Relaxed crystal structures

Sr2CuNiCoFeN4 (P21/m), relaxed in r2SCAN:
{"group": "P2_1/m", "cell": {"a": 7.745, "b": 5.448, "c": 7.899, "beta": 113.31}, "sites": [["Sr", "2e", 0.1128, 0.25, 0.3873], ["Sr", "2e", 0.5998, 0.25, 0.8768], ["Cu", "2a", 0, 0, 0], ["Ni", "2d", 0.5, 0, 0.5], ["Co", "2e", 0.14, 0.25, 0.8069], ["Fe", "2e", 0.6502, 0.25, 0.3048], ["N", "2e", 0.4335, 0.25, 0.3355], ["N", "2e", 0.914, 0.25, 0.8282], ["N", "4f", 0.2611, 0.0034, 0.7533]]}

Sr2CuNiCoFeN4 (Pccm), relaxed in r2SCAN:
{"group": "Pccm", "cell": {"a": 4.701, "b": 11.083, "c": 4.937}, "sites": [["Sr", "4q", 0.7503, 0.2522, 0], ["Fe", "2e", 0, 0, 0.25], ["Co", "2h", 0.5, 0.5, 0.25], ["Cu", "2d", 0.5, 0, 0], ["Ni", "2c", 0, 0.5, 0], ["N", "4q", 0.1982, 0.1105, 0], ["N", "4q", 0.6951, 0.6054, 0]]}

Sr2CuNiCoFeN4 (P4mm), relaxed in r2SCAN:
{"group": "P4mm", "cell": {"a": 3.857, "c": 74.48}, "sites": [["Ni", "2c", 0.5, 0, 0], ["Fe", "1a", 0, 0, 0.0238], ["Fe", "1b", 0.5, 0.5, 0.0237], ["Co", "2c", 0.5, 0, 0.0436], ["Fe", "1a", 0, 0, 0.0635], ["Fe", "1b", 0.5, 0.5, 0.0636], ["Co", "2c", 0.5, 0, 0.0829], ["Ni", "1a", 0, 0, 0.1025], ["Ni", "1b", 0.5, 0.5, 0.1025], ["Cu", "2c", 0.5, 0, 0.123], ["Cu", "1a", 0, 0, 0.1438], ["Cu", "1b", 0.5, 0.5, 0.1438], ["Cu", "2c", 0.5, 0, 0.1647], ["Cu", "1a", 0, 0, 0.1855], ["Cu", "1b", 0.5, 0.5, 0.1855], ["Ni", "2c", 0.5, 0, 0.2062], ["Co", "1a", 0, 0, 0.2255], ["Co", "1b", 0.5, 0.5, 0.2257], ["Fe", "2c", 0.5, 0, 0.2454], ["Co", "1a", 0, 0, 0.2646], ["Co", "1b", 0.5, 0.5, 0.2646], ["Ni", "2c", 0.5, 0, 0.2872], ["N", "1a", 0, 0, 0.2894], ["Fe", "1b", 0.5, 0.5, 0.3069], ["N", "1b", 0.5, 0.5, 0.3305], ["Sr", "1a", 0, 0, 0.3281], ["Sr", "1b", 0.5, 0.5, 0.367], ["N", "1a", 0, 0, 0.3614], ["N", "1a", 0, 0, 0.3782], ["Sr", "1a", 0, 0, 0.411], ["N", "1b", 0.5, 0.5, 0.4018], ["N", "1b", 0.5, 0.5, 0.4186], ["Sr", "1b", 0.5, 0.5, 0.4529], ["N", "1a", 0, 0, 0.4448], ["N", "1a", 0, 0, 0.4617], ["Sr", "1a", 0, 0, 0.4953], ["N", "1b", 0.5, 0.5, 0.4868], ["N", "1b", 0.5, 0.5, 0.5037], ["Sr", "1b", 0.5, 0.5, 0.5376], ["N", "1a", 0, 0, 0.5291], ["N", "1a", 0, 0, 0.546], ["Sr", "1a", 0, 0, 0.5798], ["N", "1b", 0.5, 0.5, 0.5716], ["N", "1b", 0.5, 0.5, 0.5884], ["Sr", "1b", 0.5, 0.5, 0.622], ["N", "1a", 0, 0, 0.6133], ["N", "1a", 0, 0, 0.6302], ["Sr", "1a", 0, 0, 0.6649], ["N", "1b", 0.5, 0.5, 0.6567], ["N", "1b", 0.5, 0.5, 0.6736], ["Sr", "1b", 0.5, 0.5, 0.7071], ["N", "1a", 0, 0, 0.6985], ["N", "1a", 0, 0, 0.7154], ["Sr", "1a", 0, 0, 0.7494], ["N", "1b", 0.5, 0.5, 0.7409], ["N", "1b", 0.5, 0.5, 0.7578], ["Sr", "1b", 0.5, 0.5, 0.7916], ["N", "1a", 0, 0, 0.7833], ["N", "1a", 0, 0, 0.8001], ["Sr", "1a", 0, 0, 0.834], ["N", "1b", 0.5, 0.5, 0.8253], ["N", "1b", 0.5, 0.5, 0.8422], ["Sr", "1b", 0.5, 0.5, 0.876], ["N", "1a", 0, 0, 0.8683], ["N", "1a", 0, 0, 0.8851], ["Sr", "1a", 0, 0, 0.9197], ["N", "1b", 0.5, 0.5, 0.9088], ["N", "1b", 0.5, 0.5, 0.9256], ["Sr", "1b", 0.5, 0.5, 0.9588], ["N", "1a", 0, 0, 0.9568], ["Fe", "1a", 0, 0, 0.9803], ["N", "1b", 0.5, 0.5, 0.9988]]}

Sr2CuNiCoFeN4 (P-1), relaxed in r2SCAN:
{"group": "P-1", "cell": {"a": 5.3, "b": 6.206, "c": 9.502, "alpha": 89.91, "beta": 89.56, "gamma": 89.73}, "sites": [["Sr", "2i", 0.0165, 0.441, 0.2335], ["Sr", "2i", 0.48, 0.9381, 0.2413], ["Cu", "2i", 0.1033, 0.8066, 0.481], ["Ni", "2i", 0.3975, 0.6569, 0.9739], ["Co", "2i", 0.107, 0.1551, 0.9761], ["Fe", "2i", 0.3775, 0.3438, 0.4745], ["N", "2i", 0.1876, 0.1342, 0.4111], ["N", "2i", 0.1928, 0.8779, 0.9358], ["N", "2i", 0.3013, 0.3737, 0.9346], ["N", "2i", 0.3557, 0.6193, 0.4045]]}

Sr2Ni2CoFeN4 (P-1), relaxed in r2SCAN:
{"group": "P-1", "cell": {"a": 5.525, "b": 6.338, "c": 8.707, "alpha": 89.06, "beta": 89.67, "gamma": 90.25}, "sites": [["Sr", "2i", -0.0053, 0.4504, 0.2489], ["Sr", "2i", 0.4927, 0.9472, 0.246], ["Ni", "2i", 0.0924, 0.8438, 0.4725], ["Ni", "2i", 0.3878, 0.649, 0.981], ["Co", "2i", 0.1113, 0.1502, 0.9828], ["Fe", "2i", 0.3835, 0.3469, 0.4799], ["N", "2i", 0.2104, 0.1197, 0.4435], ["N", "2i", 0.2017, 0.8776, 0.96], ["N", "2i", 0.2899, 0.3733, 0.9643], ["N", "2i", 0.3095, 0.6269, 0.4448]]}

Sr2CuNiCoFeN4 (P-1), relaxed in r2SCAN:
{"group": "P-1", "cell": {"a": 4.655, "b": 5.821, "c": 10.99, "alpha": 90.44, "beta": 89.94, "gamma": 93.33}, "sites": [["Sr", "2i", 0.0997, 0.471, 0.2168], ["Sr", "2i", 0.5991, -0.031, 0.2776], ["Cu", "2i", 0.1444, 0.8122, 0.481], ["Ni", "2i", 0.3767, 0.6569, 0.9705], ["Co", "2i", 0.1504, 0.1584, 0.9714], ["Fe", "2i", 0.3517, 0.339, 0.4641], ["N", "2i", 0.1268, 0.1288, 0.3854], ["N", "2i", 0.1337, 0.8631, 0.9107], ["N", "2i", 0.383, 0.3705, 0.8911], ["N", "2i", 0.4152, 0.6244, 0.4003]]}

Sr2CuNiCoFeN4 (P1), relaxed in r2SCAN:
{"group": "P1", "cell": {"a": 5.235, "b": 5.674, "c": 6.002, "alpha": 64.77, "beta": 114.12, "gamma": 94.2}, "sites": [["Sr", "1a", 0, 0.75, 0.125], ["Sr", "1a", 0.7327, 0.4859, 0.6141], ["Cu", "1a", 0.3705, 0.1796, 0.909], ["Ni", "1a", 0.8056, 0.1125, 0.3711], ["Co", "1a", 0.2978, 0.1569, 0.3187], ["Fe", "1a", 0.3785, 0.8049, 0.739], ["N", "1a", 0.2543, 0.5396, 0.6783], ["N", "1a", 0.4526, 0.815, 0.0429], ["N", "1a", 0.6421, 0.9494, 0.6064], ["N", "1a", 0.9436, 0.292, 0.1285]]}

Sr2CuNiCoFeN4 (P1), relaxed in r2SCAN:
{"group": "P1", "cell": {"a": 5.26, "b": 5.768, "c": 10.038, "alpha": 79.2, "beta": 84.51, "gamma": 67.82}, "sites": [["Sr", "1a", 0, 0, 0], ["Sr", "1a", 0.1271, 0.0939, 0.633], ["Sr", "1a", 0.495, 0.5032, 0.5007], ["Sr", "1a", 0.63, 0.5953, 0.1272], ["Cu", "1a", 0.0626, 0.5442, 0.3114], ["Cu", "1a", 0.5699, 0.0342, 0.8113], ["Ni", "1a", 0.3044, 0.3038, 0.0726], ["Ni", "1a", 0.7978, 0.807, 0.5822], ["Co", "1a", 0.3197, 0.5247, 0.8229], ["Co", "1a", 0.7984, 0.556, 0.8085], ["Fe", "1a", 0.2908, 0.0719, 0.306], ["Fe", "1a", 0.8166, 0.0212, 0.328], ["N", "1a", 0.0467, 0.4753, 0.9548], ["N", "1a", 0.0935, 0.598, 0.672], ["N", "1a", 0.1975, 0.7998, 0.2751], ["N", "1a", 0.4286, 0.783, 0.8659], ["N", "1a", 0.5392, 0.9822, 0.4611], ["N", "1a", 0.5988, 0.1185, 0.1725], ["N", "1a", 0.6916, 0.2987, 0.7766], ["N", "1a", 0.9257, 0.2889, 0.3625]]}

Sr2CuNiCoFeN4 (P1), relaxed in r2SCAN:
{"group": "P1", "cell": {"a": 5.634, "b": 5.769, "c": 5.265, "alpha": 67.79, "beta": 69.04, "gamma": 99.79}, "sites": [["Sr", "1a", 0.637, 0.351, 0.246], ["Sr", "1a", 0.3799, 0.6296, 0.7442], ["Cu", "1a", 0.0124, 0.5122, 0.4839], ["Ni", "1a", 0.4765, 0.9729, 0.0216], ["Co", "1a", 0.019, 0.9903, 0.2518], ["Fe", "1a", 0.9807, 0.0102, 0.7479], ["N", "1a", 0.9113, 0.7086, 0.6817], ["N", "1a", 0.0847, 0.2849, 0.3239], ["N", "1a", 0.2868, 0.0729, 0.8197], ["N", "1a", 0.7162, 0.9214, 0.1578]]}

Sr2CuNiCoFeN4 (P2), relaxed in r2SCAN:
{"group": "P2", "cell": {"a": 6.081, "b": 8.814, "c": 5.227, "beta": 100.14}, "sites": [["Sr", "1a", 0, 0.635, 0], ["Sr", "1b", 0, 0.3582, 0.5], ["Sr", "1d", 0.5, 0.1251, 0.5], ["Sr", "1c", 0.5, 0.8675, 0], ["Co", "1a", 0, 0.0276, 0], ["Co", "1c", 0.5, 0.4871, 0], ["Fe", "1b", 0, 0.983, 0.5], ["Fe", "1d", 0.5, 0.5082, 0.5], ["Ni", "2e", 0.2778, 0.2475, 0.0006], ["Cu", "2e", 0.2413, 0.7466, 0.4988], ["N", "2e", 0.1834, 0.1016, 0.7672], ["N", "2e", 0.1938, 0.9031, 0.2664], ["N", "2e", 0.6871, 0.5963, 0.2626], ["N", "2e", 0.6831, 0.3939, 0.7582]]}

Sr2CuNiCoFeN4 (I4/mmm), relaxed in r2SCAN:
{"group": "I4/mmm", "cell": {"a": 3.876, "c": 147.681}, "sites": [["Ni", "2a", 0, 0, 0], ["Ni", "2b", 0, 0, 0.5], ["Cu", "8g", 0, 0.5, 0.0099], ["Cu", "4e", 0, 0, 0.0202], ["Cu", "4e", 0, 0, 0.4798], ["Ni", "8g", 0, 0.5, 0.0305], ["Co", "4e", 0, 0, 0.0403], ["Co", "4e", 0, 0, 0.4597], ["Fe", "8g", 0, 0.5, 0.05], ["Co", "4e", 0, 0, 0.0595], ["Co", "4e", 0, 0, 0.4396], ["Fe", "8g", 0, 0.5, 0.0709], ["N", "4e", 0, 0, 0.0726], ["Ni", "4e", 0, 0, 0.4192], ["N", "4e", 0, 0, 0.4075], ["Sr", "4e", 0, 0, 0.0911], ["Sr", "4e", 0, 0, 0.3892], ["N", "4e", 0, 0, 0.1079], ["N", "4e", 0, 0, 0.1164], ["Sr", "4e", 0, 0, 0.1329], ["N", "4e", 0, 0, 0.3717], ["N", "4e", 0, 0, 0.3632], ["Sr", "4e", 0, 0, 0.3459], ["N", "4e", 0, 0, 0.15], ["N", "4e", 0, 0, 0.1585], ["Sr", "4e", 0, 0, 0.1754], ["N", "4e", 0, 0, 0.3289], ["N", "4e", 0, 0, 0.3204], ["Sr", "4e", 0, 0, 0.3033], ["N", "4e", 0, 0, 0.1925], ["N", "4e", 0, 0, 0.201], ["Sr", "4e", 0, 0, 0.218], ["N", "4e", 0, 0, 0.2862], ["N", "4e", 0, 0, 0.2777], ["Sr", "4e", 0, 0, 0.2607], ["N", "4e", 0, 0, 0.2351], ["N", "4e", 0, 0, 0.2436]]}

Sr2CuNiCoFeN4 (P1), relaxed in r2SCAN:
{"group": "P1", "cell": {"a": 5.589, "b": 5.731, "c": 5.373, "alpha": 67.49, "beta": 69.13, "gamma": 100.03}, "sites": [["Sr", "1a", 0.637, 0.351, 0.246], ["Sr", "1a", 0.3767, 0.6161, 0.7512], ["Cu", "1a", 0.0086, 0.5158, 0.488], ["Co", "1a", 0.4684, 0.9703, 0.023], ["Ni", "1a", 0.0091, 0.9757, 0.2739], ["Fe", "1a", 0.9819, 0.0171, 0.7517], ["N", "1a", 0.9054, 0.709, 0.6885], ["N", "1a", 0.0861, 0.2875, 0.3349], ["N", "1a", 0.2967, 0.081, 0.8082], ["N", "1a", 0.7101, 0.9157, 0.1619]]}

Sr2CuNiCoFeN4 (P-1), relaxed in r2SCAN:
{"group": "P-1", "cell": {"a": 6.641, "b": 8.868, "c": 9.549, "alpha": 78.25, "beta": 83.11, "gamma": 84.44}, "sites": [["Sr", "2i", 0.0674, 0.4547, 0.1848], ["Sr", "2i", 0.2453, 0.3531, 0.5447], ["Sr", "2i", 0.2608, 0.1522, 0.9526], ["Sr", "2i", 0.4273, 0.0464, 0.3141], ["Cu", "2i", 0.1632, 0.8345, 0.8595], ["Cu", "2i", 0.3413, 0.6691, 0.6378], ["Ni", "2i", 0.2601, 0.796, 0.1232], ["Ni", "2i", 0.499, 0.5648, 0.2236], ["Co", "2i", 0.0141, 0.0655, 0.7103], ["Co", "2i", 0.2311, 0.7122, 0.3704], ["Fe", "2i", 0.0454, 0.8639, 0.5744], ["Fe", "2i", 0.4569, 0.6307, 0.9224], ["N", "2i", 0.0273, 0.7428, 0.2401], ["N", "2i", 0.0727, 0.1375, 0.2318], ["N", "2i", 0.1079, 0.6549, 0.5543], ["N", "2i", 0.1767, 0.0609, 0.5462], ["N", "2i", 0.3194, 0.445, 0.9535], ["N", "2i", 0.3981, 0.8451, 0.9389], ["N", "2i", 0.4221, 0.3597, 0.2725], ["N", "2i", 0.4652, 0.7607, 0.2605]]}
